Relaxed surfaces of LiCuGa2Te4 (I-4)

Miller indices refer to the conventional cell with roughly a = 6.1 Å, c = 12.0 Å. A slab's termination, or an adsorbate's site, needn't be the most stable one. Unless it was free, the lattice is the bulk crystal's, which may come from another functional.

A (110) slab (3 Cu, 6 Ga, 3 Li and 12 Te atoms), relaxed in r2SCAN+rVV10 with the first 8 atoms held:
24
Lattice="7.3855 0 0 -2.3283 7.0089 0 0 0 25.1315" pbc="T T F"
Ga 3.693 0 11.483
Te 3.796 2.636 11.451
Cu -1.164 3.504 11.483
Te -1.104 6.08 11.514
Ga 0 0 13.643
Te 0.001 2.626 13.607
Li 2.529 3.504 13.643
Te 2.566 6.181 13.68
Te -1.068 6.066 6.681
Te 3.655 2.599 7.125
Cu 3.264 0.123 7.729
Ga 5.931 3.8 7.686
Li -2.145 6.877 9.066
Ga 2.502 3.493 9.313
Te 2.594 6.123 9.327
Te 0.037 2.571 9.411
Te -1.04 6.11 15.745
Ga 6.168 3.481 15.787
Te 3.717 2.495 15.865
Cu 1.454 6.848 15.928
Ga 2.215 3.958 17.391
Li 7.257 0.106 17.779
Te -0.027 2.835 18.021
Te 2.429 6.28 18.239

A (100) slab (4 Cu, 8 Ga, 4 Li and 16 Te atoms), relaxed in r2SCAN+rVV10:
32
Lattice="6.1114 0 0 0 11.9784 0 0 0 26.4906" pbc="T T F"
Te 4.696 10.268 7.018
Te 1.635 1.377 7.174
Li 2.968 8.614 8.173
Ga 3.293 11.825 8.463
Cu 5.695 9.252 9.096
Ga 0.496 2.408 9.177
Te 1.651 4.527 10.084
Te 1.685 10.259 10.098
Te 4.557 7.283 10.219
Te 4.532 1.368 10.283
Cu 3.001 2.95 11.615
Ga 0.053 5.816 11.734
Li 0.031 11.717 11.704
Ga 3.069 8.778 11.795
Te 1.605 1.395 13.159
Te 4.582 4.283 13.151
Te 1.451 7.385 13.332
Te 4.585 10.272 13.339
Ga 6.098 2.789 14.696
Li 3.025 5.727 14.787
Ga 3.003 11.805 14.756
Cu 0.055 8.939 14.875
Te 4.635 7.357 16.208
Te 4.61 1.294 16.272
Te 1.371 4.27 16.393
Te 1.405 10.516 16.406
Ga 2.56 8.397 17.314
Cu 3.472 3.263 17.395
Ga 5.874 5.836 18.028
Li 0.087 2.624 18.318
Te 1.421 7.366 19.316
Te 4.471 4.279 19.472

A (101) slab (3 Cu, 6 Ga, 3 Li and 12 Te atoms), relaxed in r2SCAN+rVV10 with the first 10 atoms held:
24
Lattice="6.1114 0 0 -3.0557 6.7237 0 0 0 29.932" pbc="T T F"
Te 1.48 6.007 11.914
Li 3.056 3.946 12.574
Te 1.532 1.862 13.28
Cu 0 6.614 13.935
Te -1.48 4.622 14.629
Ga 0 2.557 15.296
Te 4.58 0.517 15.916
Ga 3.056 5.225 16.657
Te 1.48 3.229 17.358
Li 3.056 1.169 18.018
Te 1.288 4.561 7.616
Li -2.12 4.94 7.813
Cu 2.601 2.9 9.012
Te 1.521 0.61 9.119
Ga 0.159 5.387 9.775
Te -1.486 3.337 10.46
Ga -0.002 1.249 11.185
Te -1.564 5.809 18.737
Cu 0.072 3.927 19.42
Te 4.719 1.874 20.012
Ga 3.029 6.434 20.801
Ga 2.638 2.303 21.459
Te 1.375 4.54 21.566
Te 1.567 0.388 22.737

A (102) slab (5 Cu, 10 Ga, 5 Li and 20 Te atoms), relaxed in r2SCAN+rVV10 with the first 8 atoms held:
40
Lattice="6.1114 0 0 0 17.1137 0 0 0 22.9065" pbc="T T F"
Te 1.524 4.07 11.408
Ga 3.056 1.923 11.469
Ga 3.056 6.202 11.469
Te 1.576 8.37 11.493
Cu 3.056 10.48 11.469
Te 1.532 12.558 11.475
Li 3.056 14.758 11.469
Te 1.48 16.922 11.499
Te 1.682 8.414 6.842
Te 1.185 4.289 6.916
Te 1.342 16.825 7.005
Te 1.434 12.64 7.149
Li 2.635 2.028 7.432
Ga 2.617 6.147 7.735
Cu 2.592 14.796 7.774
Ga 2.707 10.527 7.856
Li 0.109 8.309 9.159
Ga 0.081 16.976 9.203
Te 4.623 1.985 9.318
Cu 0.123 4.014 9.255
Te 4.619 6.125 9.346
Ga 6.085 12.759 9.349
Te 4.57 14.85 9.302
Te 4.663 10.512 9.475
Te 4.662 1.866 13.582
Te 4.533 6.188 13.624
Te 4.531 10.413 13.59
Ga 6.083 12.486 13.605
Te 4.728 14.794 13.561
Ga 0.056 8.284 13.706
Cu 0.098 16.914 13.67
Li 0.2 4.136 13.862
Ga 2.682 14.767 15.089
Ga 2.7 1.973 15.242
Cu 2.557 6.127 15.213
Li 2.768 10.243 15.648
Te 1.397 12.678 15.816
Te 1.463 16.876 15.89
Te 1.187 8.11 15.973
Te 1.646 3.999 16.207
